Relaxed crystal structures

LaNiRhIn (Pmma), relaxed in r2SCAN:
{"group": "Pmma", "cell": {"a": 5.511, "b": 4.15, "c": 7.13}, "sites": [["La", "2e", 0.25, 0, 0.26], ["Ni", "2e", 0.25, 0, 0.8744], ["Rh", "2b", 0, 0.5, 0], ["In", "2f", 0.25, 0.5, 0.6537]]}
